CdTiGa2 (P4/mmm)

CdTiGa2 was derived from MgTiGa2 (P4/mmm; itself a constructed crystal) by replacing Mg by Cd.

How was it computed?
The geometry is from r2SCAN (our DFT code, 500 eV cutoff) under symmetry constraints. Values from the hybrid HSE06 (our DFT code) and PBEsol (our DFT code) follow a separate relaxation.

Computing times, on virtual CPUs of a shared AMD EPYC server
Method | k-points | One run
r2SCAN (our DFT code) | 10×10×10 | 38 s on 1 CPU
r2SCAN (VASP) | 10×10×10 | not given
PBEsol (our DFT code) | 10×10×10 | 20 s on 1 CPU
TM (VASP) | 10×10×10 | not given
r2SCAN (our DFT code, second run) | 10×10×10 | 2.1 min on 1 CPU
HSE06 (our DFT code) | 8×8×8 | 38 s on 4 CPUs
PBEsol+DMFT (w2dynamics) | 14×14×14 | not given
One run is the wall time to compute the 4-atom cell from scratch, at fixed geometry with those k-points, plus any analysis of its bands, orbitals and charges, which differs between methods. DMFT's k-points and times are for primitive cells, which can have fewer atoms, and one run covers its bands and all the iterations of its loop.

HSE06 tends to make a metal's bands too wide and its moments too large, so a GGA is often nearer to measurement. The density of states is a broadened average over interpolated bands, and can be 20% or more from the value at the Fermi level itself.

What does the calculation predict?
Property | Method and value
Formation energy (eV/atom) | r2SCAN gives −0.248, HSE06 gives −0.241, PBEsol gives −0.280
Volume per atom (Å³) | r2SCAN gives 16.69, HSE06 gives 16.77, PBEsol gives 16.35
Bulk modulus (GPa) | r2SCAN gives 103, HSE06 gives 102, PBEsol gives 105
Density of states at E_F (states/eV per atom) | r2SCAN gives 0.32, HSE06 gives 0.28, PBEsol gives 0.35
Shear modulus (GPa) | r2SCAN gives 53, HSE06 gives 54, PBEsol gives 54
Debye temperature from elasticity (K) | r2SCAN gives 347, HSE06 gives 350, PBEsol gives 349

It has no band gap in r2SCAN, and the states at the Fermi level are mainly Ti d. It has none in HSE06 either. Dynamical mean-field theory (PBEsol+DMFT in w2dynamics; U = 3.7 eV and J = 0.57 eV on Ti d) describes the paramagnet at 600 K. Such results depend on U and J. The paramagnet is a Fermi liquid. It has a mass enhancement of 1.1 and no large unscreened d moment.

What is known of its stability?
At 0 K, PBEsol finds no imaginary vibration at the zone centre.

Where are the atoms?
data_CdTiGa2
_symmetry_space_group_name_H-M 'P4/mmm'
_symmetry_Int_Tables_number 123
_cell_length_a 4.115
_cell_length_b 4.115
_cell_length_c 3.943
_cell_angle_alpha 90
_cell_angle_beta 90
_cell_angle_gamma 90
loop_
_atom_site_label
_atom_site_fract_x
_atom_site_fract_y
_atom_site_fract_z
Cd1 0 0 0
Ti1 0.5 0.5 0
Ga1 0 0.5 0.5